Relaxed structures from a DFT study of these cases:
- a 2-atom W cluster on α-cristobalite SiO2(101) with 4.9 Cl per nm²
- a single W adatom on α-cristobalite SiO2(101) with 4.9 Cl per nm²
- a 3-atom W cluster on α-cristobalite SiO2(101) with 4.9 Cl per nm²
- a 4-atom W cluster on α-cristobalite SiO2(101) with 4.9 Cl per nm²
- a 5-atom W cluster on α-cristobalite SiO2(101) with 4.9 Cl per nm²
- a 6-atom W cluster on α-cristobalite SiO2(101) with 4.9 Cl per nm²

They can include metastable forms and reference structures, such as a clean host or a free molecule. Learned potentials proposed many of the starting structures, and made any amorphous part.

A slab (Cl8H8O56Si32W2), relaxed in r2SCAN+rVV10 with the first 40 atoms held:
106
Lattice="12.8567 0 0 -2.0524 12.6918 0 0 0 27.2" pbc="T T F"
H 7.08 2.814 2
H 3.353 5.987 2
H -0.375 9.16 2
H 8.755 12.333 2
H 1.73 0.184 2.474
H 10.859 3.357 2.474
H 7.132 6.53 2.474
H 3.405 9.703 2.474
O 5.86 1.102 3.332
O 2.133 4.275 3.332
O 11.262 7.448 3.332
O 7.535 10.621 3.332
Si 6.589 2.542 3.355
Si 2.862 5.715 3.355
Si -0.866 8.888 3.355
Si 8.264 12.061 3.355
Si 2.254 0.294 3.843
O 9.267 0.518 3.774
Si 11.383 3.467 3.843
O 5.539 3.691 3.774
Si 7.656 6.64 3.843
O 1.812 6.864 3.774
Si 3.929 9.813 3.843
O 10.941 10.037 3.774
O 0 2.816 3.898
O 9.129 5.989 3.898
O 5.402 9.162 3.898
O 1.675 12.335 3.898
Si 5.232 0.017 4.345
O 2.383 1.84 4.29
Si 1.505 3.19 4.345
O 11.512 5.013 4.29
Si 10.634 6.363 4.345
O 7.785 8.186 4.29
Si 6.907 9.536 4.345
O 4.058 11.359 4.29
O 7.806 2.578 4.414
O 4.078 5.75 4.414
O 0.351 8.923 4.414
O 9.48 12.096 4.414
Si 9.104 1.718 4.843
Si 5.375 4.892 4.842
Si 1.649 8.065 4.842
Si 10.778 11.237 4.843
O 10.406 2.676 4.866
O 6.68 5.846 4.865
O 2.953 9.02 4.865
O -0.776 12.194 4.865
O 5.265 0.647 5.834
O 1.529 3.82 5.836
O 10.677 6.993 5.835
O 6.939 10.164 5.835
O 8.914 1.106 6.321
O 5.168 4.289 6.322
O 1.455 7.458 6.322
O 10.58 10.624 6.32
Si 4.77 0.395 7.349
Si 10.172 6.745 7.346
O 0.302 2.136 7.405
Si 1.045 3.567 7.354
O 9.428 5.313 7.379
O 5.721 8.479 7.405
Si 6.45 9.918 7.353
O 1.977 11.654 7.388
O 11.046 0.617 7.816
Si 9.57 1.273 7.789
O 3.732 1.555 7.774
O 7.308 3.783 7.781
Si 5.835 4.45 7.785
O 0.003 4.718 7.799
O 3.598 6.964 7.792
Si 2.128 7.631 7.781
O 9.139 7.906 7.77
O -0.131 10.122 7.785
Si -1.603 10.786 7.78
O 5.411 11.075 7.78
O 9.724 2.841 8.161
O 5.998 6.005 8.187
O 2.28 9.187 8.177
O -1.449 12.347 8.165
Si 12.539 0.965 8.318
Si 8.794 4.148 8.285
Si 5.082 7.324 8.326
Si 1.35 10.496 8.314
O 6.018 0.46 8.368
O 2.297 3.636 8.368
O 11.414 6.793 8.38
O 7.706 9.989 8.364
O 8.613 0.53 8.841
Si 3.575 2.765 8.837
O 4.891 3.695 8.845
Si -0.143 5.953 8.832
O 1.17 6.88 8.836
Si 8.981 9.119 8.833
O 10.305 10.039 8.842
Si 5.247 12.289 8.841
Cl 8.744 4.727 10.242
Cl 1.271 11.087 10.243
Cl 12.503 1.524 10.285
Cl 5.003 7.908 10.257
Cl 3.296 2.078 10.706
Cl -0.372 5.299 10.745
Cl 8.707 8.412 10.697
Cl 4.976 11.599 10.709
W 10.676 3.202 11.571
W 10.411 2.812 13.626

A slab (Cl8H8O56Si32W2), relaxed in r2SCAN+rVV10 with the first 40 atoms held:
106
Lattice="12.8567 0 0 -2.0524 12.6918 0 0 0 27.2" pbc="T T F"
H 7.08 2.814 2
H 3.353 5.987 2
H -0.375 9.16 2
H 8.755 12.333 2
H 1.73 0.184 2.474
H 10.859 3.357 2.474
H 7.132 6.53 2.474
H 3.405 9.703 2.474
O 5.86 1.102 3.332
O 2.133 4.275 3.332
O 11.262 7.448 3.332
O 7.535 10.621 3.332
Si 6.589 2.542 3.355
Si 2.862 5.715 3.355
Si -0.866 8.888 3.355
Si 8.264 12.061 3.355
Si 2.254 0.294 3.843
O 9.267 0.518 3.774
Si 11.383 3.467 3.843
O 5.539 3.691 3.774
Si 7.656 6.64 3.843
O 1.812 6.864 3.774
Si 3.929 9.813 3.843
O 10.941 10.037 3.774
O 0 2.816 3.898
O 9.129 5.989 3.898
O 5.402 9.162 3.898
O 1.675 12.335 3.898
Si 5.232 0.017 4.345
O 2.383 1.84 4.29
Si 1.505 3.19 4.345
O 11.512 5.013 4.29
Si 10.634 6.363 4.345
O 7.785 8.186 4.29
Si 6.907 9.536 4.345
O 4.058 11.359 4.29
O 7.806 2.578 4.414
O 4.078 5.75 4.414
O 0.351 8.923 4.414
O 9.48 12.096 4.414
Si 9.104 1.719 4.842
Si 5.376 4.891 4.842
Si 1.649 8.064 4.842
Si 10.777 11.238 4.842
O 10.407 2.674 4.865
O 6.678 5.848 4.864
O 2.952 9.022 4.865
O -0.774 12.192 4.865
O 5.275 0.648 5.834
O 1.535 3.817 5.835
O 10.666 6.992 5.834
O 6.933 10.166 5.836
O 8.909 1.113 6.323
O 5.177 4.278 6.319
O 1.46 7.454 6.321
O 10.571 10.636 6.322
Si 4.77 0.401 7.345
Si 10.171 6.74 7.349
O 0.316 2.133 7.407
Si 1.045 3.571 7.353
O 9.432 5.306 7.392
O 5.704 8.483 7.403
Si 6.447 9.913 7.353
O 1.973 11.66 7.376
O 11.05 0.619 7.796
Si 9.579 1.284 7.783
O 3.737 1.56 7.771
O 7.321 3.778 7.788
Si 5.849 4.442 7.78
O 0.007 4.728 7.782
O 3.591 6.965 7.817
Si 2.115 7.621 7.789
O 9.132 7.898 7.776
O -0.146 10.133 7.781
Si -1.621 10.797 7.785
O 5.406 11.064 7.798
O 9.729 2.84 8.181
O 6.005 6.003 8.163
O 2.268 9.189 8.161
O -1.459 12.352 8.187
Si 12.533 0.978 8.327
Si 8.802 4.15 8.317
Si 5.085 7.313 8.316
Si 1.339 10.496 8.283
O 6.011 0.446 8.379
O 2.301 3.641 8.365
O 11.418 6.803 8.37
O 7.698 9.978 8.368
O 8.621 0.531 8.838
Si 3.578 2.774 8.832
O 4.899 3.696 8.842
Si -0.155 5.943 8.841
O 1.157 6.876 8.839
Si 8.977 9.11 8.836
O 10.294 10.039 8.844
Si 5.255 12.296 8.833
Cl 8.724 4.745 10.245
Cl 1.29 11.079 10.239
Cl 12.459 1.563 10.258
Cl 5.051 7.87 10.283
Cl 3.303 2.068 10.696
Cl -0.426 5.253 10.709
Cl 8.699 8.423 10.706
Cl 5.015 11.634 10.738
W 3.103 9.408 11.578
W 2.578 8.725 13.503

A slab (Cl8H8O56Si32W2), relaxed in r2SCAN+rVV10 with the first 40 atoms held:
106
Lattice="12.8567 0 0 -2.0524 12.6918 0 0 0 27.2" pbc="T T F"
H 7.08 2.814 2
H 3.353 5.987 2
H -0.375 9.16 2
H 8.755 12.333 2
H 1.73 0.184 2.474
H 10.859 3.357 2.474
H 7.132 6.53 2.474
H 3.405 9.703 2.474
O 5.86 1.102 3.332
O 2.133 4.275 3.332
O 11.262 7.448 3.332
O 7.535 10.621 3.332
Si 6.589 2.542 3.355
Si 2.862 5.715 3.355
Si -0.866 8.888 3.355
Si 8.264 12.061 3.355
Si 2.254 0.294 3.843
O 9.267 0.518 3.774
Si 11.383 3.467 3.843
O 5.539 3.691 3.774
Si 7.656 6.64 3.843
O 1.812 6.864 3.774
Si 3.929 9.813 3.843
O 10.941 10.037 3.774
O 0 2.816 3.898
O 9.129 5.989 3.898
O 5.402 9.162 3.898
O 1.675 12.335 3.898
Si 5.232 0.017 4.345
O 2.383 1.84 4.29
Si 1.505 3.19 4.345
O 11.512 5.013 4.29
Si 10.634 6.363 4.345
O 7.785 8.186 4.29
Si 6.907 9.536 4.345
O 4.058 11.359 4.29
O 7.806 2.578 4.414
O 4.078 5.75 4.414
O 0.351 8.923 4.414
O 9.48 12.096 4.414
Si 9.099 1.717 4.842
Si 5.377 4.893 4.844
Si 1.65 8.065 4.842
Si 10.78 11.238 4.844
O 10.407 2.67 4.868
O 6.682 5.846 4.864
O 2.953 9.019 4.864
O -0.777 12.197 4.864
O 5.259 0.664 5.822
O 1.53 3.812 5.838
O 10.663 6.987 5.837
O 6.967 10.172 5.822
O 8.885 1.119 6.33
O 5.18 4.315 6.336
O 1.452 7.465 6.325
O 10.602 10.642 6.332
Si 4.788 0.435 7.348
Si 6.433 9.975 7.33
O 0.272 2.183 7.447
Si 1.037 3.603 7.358
Si 10.175 6.774 7.359
O 5.704 8.53 7.397
O 1.963 11.704 7.405
O 9.446 5.337 7.451
O 3.746 1.607 7.75
O 5.416 11.164 7.674
O 11.024 0.631 7.811
Si 9.552 1.296 7.779
O 7.31 3.838 7.816
Si 5.835 4.498 7.803
O 0.015 4.783 7.761
O 3.594 6.996 7.803
Si 2.121 7.657 7.784
O 9.139 7.941 7.764
Si -1.609 10.823 7.803
O -0.133 10.175 7.857
O 9.699 2.849 8.191
O 5.99 6.058 8.202
O 2.279 9.22 8.151
O -1.471 12.389 8.187
Si 12.509 0.998 8.332
Si 8.793 4.175 8.348
Si 5.074 7.379 8.322
O 7.691 10.027 8.348
Si 1.369 10.536 8.331
O 6.036 0.498 8.351
O 2.288 3.665 8.373
O 11.432 6.86 8.368
Si 3.577 2.801 8.825
Si -0.146 5.99 8.827
Si 8.959 9.154 8.821
O 8.609 0.534 8.88
O 4.88 3.748 8.859
O 1.17 6.918 8.853
O 10.278 10.084 8.854
Si 5.119 12.162 8.964
Cl 12.399 1.543 10.289
Cl 8.731 4.706 10.299
Cl 4.992 8.006 10.253
Cl 1.385 11.09 10.281
Cl 3.29 2.08 10.685
Cl -0.428 5.271 10.689
Cl 8.668 8.446 10.685
W 8.963 0.106 10.912
W 5.236 11.421 11.289
Cl 4.727 10.301 13.266

A slab (Cl8H8O56Si32W2), relaxed in PBEsol with the first 40 atoms held:
106
Lattice="12.8567 0 0 -2.0524 12.6918 0 0 0 27.2" pbc="T T F"
H 7.08 2.814 2
H 3.353 5.987 2
H -0.375 9.16 2
H 8.755 12.333 2
H 1.73 0.184 2.474
H 10.859 3.357 2.474
H 7.132 6.53 2.474
H 3.405 9.703 2.474
O 5.86 1.102 3.332
O 2.133 4.275 3.332
O 11.262 7.448 3.332
O 7.535 10.621 3.332
Si 6.589 2.542 3.355
Si 2.862 5.715 3.355
Si -0.866 8.888 3.355
Si 8.264 12.061 3.355
Si 2.254 0.294 3.843
O 9.267 0.518 3.774
Si 11.383 3.467 3.843
O 5.539 3.691 3.774
Si 7.656 6.64 3.843
O 1.812 6.864 3.774
Si 3.929 9.813 3.843
O 10.941 10.037 3.774
O 0 2.816 3.898
O 9.129 5.989 3.898
O 5.402 9.162 3.898
O 1.675 12.335 3.898
Si 5.232 0.017 4.345
O 2.383 1.84 4.29
Si 1.505 3.19 4.345
O 11.512 5.013 4.29
Si 10.634 6.363 4.345
O 7.785 8.186 4.29
Si 6.907 9.536 4.345
O 4.058 11.359 4.29
O 7.806 2.578 4.414
O 4.078 5.75 4.414
O 0.351 8.923 4.414
O 9.48 12.096 4.414
Si 9.107 1.719 4.856
O 10.414 2.675 4.882
Si 5.38 4.891 4.857
O 6.684 5.853 4.883
Si 1.648 8.062 4.856
O 2.959 9.017 4.885
Si 10.782 11.239 4.858
O -0.765 12.193 4.882
O 5.262 0.637 5.848
O 1.567 3.822 5.831
O 10.663 7.002 5.836
O 6.921 10.145 5.853
O 8.911 1.123 6.35
O 5.194 4.3 6.355
O 1.431 7.47 6.356
O 10.578 10.676 6.364
Si 1.031 3.614 7.345
Si 4.776 0.414 7.376
O 0.306 2.162 7.412
O 9.404 5.339 7.407
Si 10.186 6.763 7.368
Si 6.442 9.936 7.386
O 5.682 8.509 7.504
O 2.006 11.657 7.467
O -0.002 4.801 7.679
Si 9.572 1.31 7.823
O 3.719 1.569 7.788
Si 5.84 4.465 7.837
O 3.567 6.957 7.85
Si 2.094 7.635 7.819
O 9.134 7.937 7.773
O -0.142 10.177 7.846
Si -1.621 10.842 7.841
O 5.407 11.114 7.794
O 11.046 0.637 7.86
O 7.317 3.801 7.889
O 9.74 2.871 8.217
O 5.988 6.027 8.254
O 2.252 9.183 8.26
O -1.464 12.397 8.283
O 6.03 0.517 8.398
Si 12.529 1.037 8.375
O 2.29 3.674 8.371
Si 8.816 4.189 8.372
O 11.424 6.819 8.395
Si 5.049 7.33 8.399
O 7.703 10.024 8.397
Si 1.341 10.518 8.396
O 8.625 0.562 8.899
Si 3.551 2.785 8.853
O 4.879 3.711 8.895
O 1.14 6.86 8.917
Si 8.978 9.131 8.858
O 10.294 10.072 8.904
Si 5.251 12.323 8.867
Si -0.291 5.779 8.995
Cl 12.463 1.712 10.301
Cl 8.83 4.774 10.315
Cl 1.279 11.082 10.339
Cl 4.92 7.863 10.36
Cl 3.255 2.086 10.724
Cl 8.668 8.429 10.727
Cl 4.96 11.621 10.738
W 1.511 6.309 10.901
W -0.141 5.023 11.307
Cl -0.639 4.187 13.407

A slab (Cl8H8O56Si32W2), relaxed in rev-vdW-DF2 with the first 40 atoms held:
106
Lattice="12.8567 0 0 -2.0524 12.6918 0 0 0 27.2" pbc="T T F"
H 7.08 2.814 2
H 3.353 5.987 2
H -0.375 9.16 2
H 8.755 12.333 2
H 1.73 0.184 2.474
H 10.859 3.357 2.474
H 7.132 6.53 2.474
H 3.405 9.703 2.474
O 5.86 1.102 3.332
O 2.133 4.275 3.332
O 11.262 7.448 3.332
O 7.535 10.621 3.332
Si 6.589 2.542 3.355
Si 2.862 5.715 3.355
Si -0.866 8.888 3.355
Si 8.264 12.061 3.355
Si 2.254 0.294 3.843
O 9.267 0.518 3.774
Si 11.383 3.467 3.843
O 5.539 3.691 3.774
Si 7.656 6.64 3.843
O 1.812 6.864 3.774
Si 3.929 9.813 3.843
O 10.941 10.037 3.774
O 0 2.816 3.898
O 9.129 5.989 3.898
O 5.402 9.162 3.898
O 1.675 12.335 3.898
Si 5.232 0.017 4.345
O 2.383 1.84 4.29
Si 1.505 3.19 4.345
O 11.512 5.013 4.29
Si 10.634 6.363 4.345
O 7.785 8.186 4.29
Si 6.907 9.536 4.345
O 4.058 11.359 4.29
O 7.806 2.578 4.414
O 4.078 5.75 4.414
O 0.351 8.923 4.414
O 9.48 12.096 4.414
Si 9.105 1.715 4.861
O 10.414 2.677 4.893
Si 5.377 4.887 4.861
O 6.688 5.848 4.892
Si 1.65 8.061 4.863
O 2.961 9.02 4.892
Si 10.781 11.235 4.86
O -0.767 12.196 4.891
O 5.265 0.65 5.848
O 1.532 3.828 5.847
O 10.649 7.006 5.844
O 6.948 10.166 5.851
O 8.9 1.095 6.347
O 5.168 4.265 6.344
O 10.582 10.615 6.346
O 1.443 7.446 6.352
Si 4.766 0.37 7.369
O 0.317 2.098 7.399
Si 1.04 3.55 7.37
O 9.445 5.266 7.404
Si 10.162 6.719 7.364
O 5.729 8.434 7.395
Si 6.436 9.893 7.367
O 2.005 11.6 7.395
O 11.062 0.556 7.812
Si 9.585 1.237 7.817
O 3.697 1.509 7.814
O 7.33 3.721 7.803
Si 5.855 4.407 7.813
O -0.034 4.682 7.826
O 3.617 6.905 7.797
Si 2.139 7.581 7.819
O 9.102 7.855 7.843
O -0.121 10.08 7.822
Si -1.59 10.772 7.816
O 5.371 11.038 7.803
O 9.76 2.8 8.234
O 6.04 5.967 8.227
O -1.41 12.333 8.226
Si 8.812 4.108 8.347
Si 5.099 7.283 8.347
O 2.299 9.138 8.253
O 6.016 0.458 8.405
Si 12.547 0.946 8.352
O 2.293 3.631 8.4
O 11.432 6.805 8.375
O 7.672 9.968 8.424
Si 1.367 10.46 8.358
O 8.633 0.48 8.885
Si 3.565 2.738 8.878
O 4.907 3.65 8.884
Si -0.151 5.929 8.869
O 1.217 6.783 8.885
Si 8.972 9.109 8.871
O 10.284 10.042 8.874
Si 5.239 12.26 8.876
Cl 12.458 1.553 10.289
Cl 8.715 4.723 10.286
Cl 5.019 7.89 10.285
Cl 1.307 11.12 10.284
Cl 3.276 2.071 10.767
Cl -0.485 5.203 10.766
Cl 8.701 8.461 10.808
Cl 4.965 11.572 10.761
W 11.206 7.561 11.455
W -0.379 8.942 12.274

A slab (Cl8H8O56Si32W2), relaxed in PBEsol with the first 40 atoms held:
106
Lattice="12.8567 0 0 -2.0524 12.6918 0 0 0 27.2" pbc="T T F"
H 7.08 2.814 2
H 3.353 5.987 2
H -0.375 9.16 2
H 8.755 12.333 2
H 1.73 0.184 2.474
H 10.859 3.357 2.474
H 7.132 6.53 2.474
H 3.405 9.703 2.474
O 5.86 1.102 3.332
O 2.133 4.275 3.332
O 11.262 7.448 3.332
O 7.535 10.621 3.332
Si 6.589 2.542 3.355
Si 2.862 5.715 3.355
Si -0.866 8.888 3.355
Si 8.264 12.061 3.355
Si 2.254 0.294 3.843
O 9.267 0.518 3.774
Si 11.383 3.467 3.843
O 5.539 3.691 3.774
Si 7.656 6.64 3.843
O 1.812 6.864 3.774
Si 3.929 9.813 3.843
O 10.941 10.037 3.774
O 0 2.816 3.898
O 9.129 5.989 3.898
O 5.402 9.162 3.898
O 1.675 12.335 3.898
Si 5.232 0.017 4.345
O 2.383 1.84 4.29
Si 1.505 3.19 4.345
O 11.512 5.013 4.29
Si 10.634 6.363 4.345
O 7.785 8.186 4.29
Si 6.907 9.536 4.345
O 4.058 11.359 4.29
O 7.806 2.578 4.414
O 4.078 5.75 4.414
O 0.351 8.923 4.414
O 9.48 12.096 4.414
Si 9.107 1.716 4.854
O 10.412 2.677 4.882
Si 5.379 4.891 4.856
O 6.687 5.848 4.882
Si 1.653 8.065 4.854
O 2.959 9.022 4.882
Si 10.781 11.237 4.856
O -0.77 12.196 4.882
O 5.262 0.644 5.845
O 10.674 6.981 5.849
O 6.936 10.159 5.847
O 1.521 3.807 5.851
O 8.914 1.092 6.335
O 1.456 7.467 6.346
O 10.584 10.639 6.349
O 5.178 4.301 6.351
Si 4.76 0.411 7.368
Si 1.033 3.584 7.38
O 9.4 5.343 7.449
Si 10.167 6.766 7.373
Si 6.445 9.933 7.375
O 1.952 11.673 7.427
O 0.269 2.16 7.47
O 5.712 8.492 7.451
Si 9.566 1.277 7.811
O 3.721 1.585 7.779
Si 5.829 4.469 7.83
O -0.005 4.757 7.805
O 3.596 6.966 7.837
Si 2.128 7.652 7.813
O 9.136 7.948 7.769
O -0.138 10.121 7.842
Si -1.606 10.807 7.822
O 5.4 11.099 7.789
O 11.039 0.602 7.866
O 7.301 3.784 7.86
O 9.742 2.855 8.148
O 6.008 6.025 8.246
O 2.296 9.212 8.213
O -1.432 12.37 8.222
Si 8.797 4.15 8.349
O 6.004 0.484 8.402
Si 12.526 0.976 8.39
O 2.285 3.666 8.402
O 11.407 6.829 8.417
Si 5.076 7.341 8.388
O 7.697 10.024 8.4
Si 1.346 10.513 8.373
O 8.6 0.56 8.883
Si 3.561 2.779 8.869
O 4.878 3.719 8.897
Si -0.146 5.977 8.865
O 1.168 6.915 8.887
Si 8.973 9.14 8.864
O 10.295 10.072 8.898
Si 5.235 12.303 8.871
Cl 4.996 7.919 10.323
Cl 1.283 11.087 10.309
Cl 12.468 1.51 10.388
Cl 8.837 4.617 10.354
Cl 3.271 2.075 10.733
Cl 8.69 8.404 10.719
Cl 4.964 11.606 10.74
Cl -0.377 5.297 10.783
W 10.824 3.247 11.351
W 10.592 2.889 13.346

A slab (Cl8H8O56Si32W2), relaxed in rev-vdW-DF2 with the first 40 atoms held:
106
Lattice="12.8567 0 0 -2.0524 12.6918 0 0 0 27.2" pbc="T T F"
H 7.08 2.814 2
H 3.353 5.987 2
H -0.375 9.16 2
H 8.755 12.333 2
H 1.73 0.184 2.474
H 10.859 3.357 2.474
H 7.132 6.53 2.474
H 3.405 9.703 2.474
O 5.86 1.102 3.332
O 2.133 4.275 3.332
O 11.262 7.448 3.332
O 7.535 10.621 3.332
Si 6.589 2.542 3.355
Si 2.862 5.715 3.355
Si -0.866 8.888 3.355
Si 8.264 12.061 3.355
Si 2.254 0.294 3.843
O 9.267 0.518 3.774
Si 11.383 3.467 3.843
O 5.539 3.691 3.774
Si 7.656 6.64 3.843
O 1.812 6.864 3.774
Si 3.929 9.813 3.843
O 10.941 10.037 3.774
O 0 2.816 3.898
O 9.129 5.989 3.898
O 5.402 9.162 3.898
O 1.675 12.335 3.898
Si 5.232 0.017 4.345
O 2.383 1.84 4.29
Si 1.505 3.19 4.345
O 11.512 5.013 4.29
Si 10.634 6.363 4.345
O 7.785 8.186 4.29
Si 6.907 9.536 4.345
O 4.058 11.359 4.29
O 7.806 2.578 4.414
O 4.078 5.75 4.414
O 0.351 8.923 4.414
O 9.48 12.096 4.414
Si 9.105 1.714 4.86
O 10.414 2.677 4.892
Si 5.377 4.888 4.861
O 6.688 5.847 4.892
Si 1.651 8.062 4.86
O 2.961 9.022 4.891
Si 10.779 11.233 4.861
O -0.768 12.195 4.891
O 5.264 0.655 5.845
O 10.677 6.999 5.846
O 6.938 10.171 5.847
O 1.527 3.819 5.851
O 8.909 1.081 6.341
O 5.161 4.279 6.349
O 1.448 7.445 6.347
O 10.572 10.61 6.345
Si 4.753 0.41 7.367
Si 1.028 3.586 7.378
O 9.411 5.327 7.416
Si 10.161 6.767 7.367
O 5.714 8.481 7.436
Si 6.437 9.934 7.374
O 1.96 11.658 7.412
O 0.278 2.149 7.454
Si 9.576 1.258 7.815
O 3.698 1.574 7.783
O 7.311 3.747 7.818
Si 5.838 4.441 7.821
O -0.025 4.75 7.802
O 3.606 6.928 7.819
Si 2.136 7.622 7.812
O 9.112 7.935 7.774
O -0.125 10.08 7.814
Si -1.595 10.775 7.811
O 5.379 11.093 7.791
O 11.051 0.575 7.856
O 9.762 2.841 8.158
O 6.033 6.003 8.223
O 2.32 9.188 8.2
O -1.405 12.346 8.187
Si 8.803 4.135 8.321
O 5.995 0.491 8.41
Si 12.547 0.949 8.368
O 2.278 3.672 8.411
O 11.399 6.836 8.42
Si 5.088 7.316 8.37
O 7.689 10.028 8.407
Si 1.357 10.486 8.353
O 8.604 0.544 8.89
Si 3.553 2.775 8.877
O 4.886 3.7 8.898
Si -0.16 5.97 8.873
O 1.171 6.894 8.892
Si 8.964 9.134 8.871
O 10.302 10.052 8.897
Si 5.226 12.3 8.88
Cl 8.772 4.655 10.317
Cl 4.994 7.888 10.315
Cl 1.268 11.062 10.298
Cl 12.509 1.453 10.376
Cl 3.267 2.068 10.75
Cl 8.685 8.396 10.735
Cl -0.409 5.274 10.781
Cl 4.954 11.594 10.754
W 10.665 3.062 11.448
W 10.391 2.655 13.438

A slab (Cl8H8O56Si32W3), relaxed in r2SCAN+rVV10 with the first 40 atoms held:
107
Lattice="12.8567 0 0 -2.0524 12.6918 0 0 0 27.2" pbc="T T F"
H 7.08 2.814 2
H 3.353 5.987 2
H -0.375 9.16 2
H 8.755 12.333 2
H 1.73 0.184 2.474
H 10.859 3.357 2.474
H 7.132 6.53 2.474
H 3.405 9.703 2.474
O 5.86 1.102 3.332
O 2.133 4.275 3.332
O 11.262 7.448 3.332
O 7.535 10.621 3.332
Si 6.589 2.542 3.355
Si 2.862 5.715 3.355
Si -0.866 8.888 3.355
Si 8.264 12.061 3.355
Si 2.254 0.294 3.843
O 9.267 0.518 3.774
Si 11.383 3.467 3.843
O 5.539 3.691 3.774
Si 7.656 6.64 3.843
O 1.812 6.864 3.774
Si 3.929 9.813 3.843
O 10.941 10.037 3.774
O 0 2.816 3.898
O 9.129 5.989 3.898
O 5.402 9.162 3.898
O 1.675 12.335 3.898
Si 5.232 0.017 4.345
O 2.383 1.84 4.29
Si 1.505 3.19 4.345
O 11.512 5.013 4.29
Si 10.634 6.363 4.345
O 7.785 8.186 4.29
Si 6.907 9.536 4.345
O 4.058 11.359 4.29
O 7.806 2.578 4.414
O 4.078 5.75 4.414
O 0.351 8.923 4.414
O 9.48 12.096 4.414
Si 9.103 1.719 4.842
Si 5.376 4.892 4.843
Si 1.651 8.067 4.842
Si 10.777 11.237 4.843
O 10.407 2.673 4.865
O 6.679 5.848 4.864
O 2.953 9.022 4.864
O -0.776 12.192 4.865
O 5.262 0.658 5.831
O 1.532 3.81 5.836
O 10.668 6.983 5.841
O 6.936 10.168 5.831
O 8.901 1.113 6.322
O 5.181 4.286 6.322
O 1.463 7.476 6.328
O 10.58 10.622 6.321
Si 4.765 0.372 7.34
Si 1.032 3.541 7.345
Si 6.464 9.907 7.35
O 2.004 11.61 7.33
O 0.304 2.103 7.389
O 9.416 5.29 7.377
Si 10.165 6.719 7.352
O 5.756 8.458 7.405
O 11.034 0.602 7.792
Si 9.563 1.269 7.788
O 3.713 1.505 7.804
O 7.312 3.768 7.806
Si 5.839 4.431 7.791
O -0.031 4.677 7.767
O 3.614 6.98 7.793
Si 2.128 7.61 7.796
O 9.143 7.885 7.793
O -0.133 10.139 7.797
Si -1.614 10.783 7.784
O 5.408 11.045 7.787
O 9.718 2.825 8.191
O 5.994 5.985 8.202
O 2.257 9.165 8.224
O -1.468 12.338 8.184
Si 12.518 0.957 8.317
Si 8.797 4.14 8.319
Si 5.098 7.314 8.326
O 7.73 9.997 8.342
Si 1.357 10.493 8.296
O 6.012 0.427 8.363
O 2.284 3.607 8.359
O 11.411 6.752 8.381
O 8.608 0.51 8.838
Si 3.561 2.744 8.838
O 4.883 3.662 8.829
Si -0.15 5.909 8.811
O 1.197 6.767 8.793
Si 8.979 9.104 8.845
Si 5.245 12.266 8.835
O 10.311 10.021 8.855
Cl 8.751 4.761 10.242
Cl 1.34 11.296 10.176
Cl 12.45 1.526 10.255
Cl 5.038 7.917 10.26
Cl 3.279 2.108 10.727
Cl -0.378 5.038 10.661
Cl 8.634 8.445 10.707
Cl 4.974 11.584 10.711
W -0.286 9.091 11.36
W 1.887 8.294 11.938
W 0.041 7.111 12.341

A slab (Cl8H8O56Si32W3), relaxed in r2SCAN+rVV10 with the first 40 atoms held:
107
Lattice="12.8567 0 0 -2.0524 12.6918 0 0 0 27.2" pbc="T T F"
H 7.08 2.814 2
H 3.353 5.987 2
H -0.375 9.16 2
H 8.755 12.333 2
H 1.73 0.184 2.474
H 10.859 3.357 2.474
H 7.132 6.53 2.474
H 3.405 9.703 2.474
O 5.86 1.102 3.332
O 2.133 4.275 3.332
O 11.262 7.448 3.332
O 7.535 10.621 3.332
Si 6.589 2.542 3.355
Si 2.862 5.715 3.355
Si -0.866 8.888 3.355
Si 8.264 12.061 3.355
Si 2.254 0.294 3.843
O 9.267 0.518 3.774
Si 11.383 3.467 3.843
O 5.539 3.691 3.774
Si 7.656 6.64 3.843
O 1.812 6.864 3.774
Si 3.929 9.813 3.843
O 10.941 10.037 3.774
O 0 2.816 3.898
O 9.129 5.989 3.898
O 5.402 9.162 3.898
O 1.675 12.335 3.898
Si 5.232 0.017 4.345
O 2.383 1.84 4.29
Si 1.505 3.19 4.345
O 11.512 5.013 4.29
Si 10.634 6.363 4.345
O 7.785 8.186 4.29
Si 6.907 9.536 4.345
O 4.058 11.359 4.29
O 7.806 2.578 4.414
O 4.078 5.75 4.414
O 0.351 8.923 4.414
O 9.48 12.096 4.414
Si 9.103 1.718 4.842
Si 5.376 4.891 4.842
Si 1.649 8.066 4.844
Si 10.779 11.237 4.847
O 10.407 2.675 4.866
O 6.68 5.847 4.866
O 2.954 9.019 4.866
O -0.775 12.194 4.865
O 5.268 0.661 5.831
O 1.525 3.816 5.836
O 10.66 6.99 5.835
O 6.939 10.158 5.838
O 8.904 1.107 6.319
O 5.173 4.28 6.319
O 1.447 7.478 6.331
O 10.599 10.632 6.331
Si 4.766 0.347 7.332
Si 1.037 3.522 7.345
Si 10.169 6.71 7.345
Si 6.444 9.876 7.347
O 2.011 11.579 7.283
O 0.317 2.079 7.366
O 9.45 5.267 7.378
O 5.741 8.426 7.376
O 11.039 0.592 7.795
Si 9.566 1.252 7.787
O 3.704 1.464 7.812
O 7.319 3.766 7.777
Si 5.84 4.414 7.784
O -0.029 4.645 7.805
O 3.603 6.954 7.767
Si 2.121 7.59 7.797
O 9.119 7.848 7.795
O -0.135 10.133 7.83
Si -1.617 10.779 7.811
O 5.389 11.014 7.789
O 9.714 2.805 8.201
O 5.982 5.964 8.212
O -1.472 12.33 8.224
Si 12.522 0.958 8.325
O 2.298 3.586 8.35
Si 8.8 4.125 8.311
O 11.433 6.775 8.35
Si 5.082 7.295 8.316
O 2.25 9.139 8.25
Si 1.369 10.479 8.274
O 6.005 0.395 8.366
O 7.689 9.947 8.37
O 8.608 0.482 8.825
Si 3.566 2.714 8.837
O 4.898 3.619 8.818
Si -0.153 5.898 8.818
O 1.204 6.749 8.812
Si 8.964 9.077 8.835
O 10.275 10 8.83
Si 5.244 12.24 8.833
Cl 1.439 11.389 10.118
Cl 12.447 1.608 10.234
Cl 8.716 4.748 10.234
Cl 4.991 7.921 10.234
Cl 3.275 2.104 10.733
Cl -0.494 5.233 10.711
Cl 8.65 8.376 10.708
Cl 5.004 11.573 10.72
W -0.892 8.21 11.568
W 0.524 9.845 12.06
W -1.622 10.238 12.587
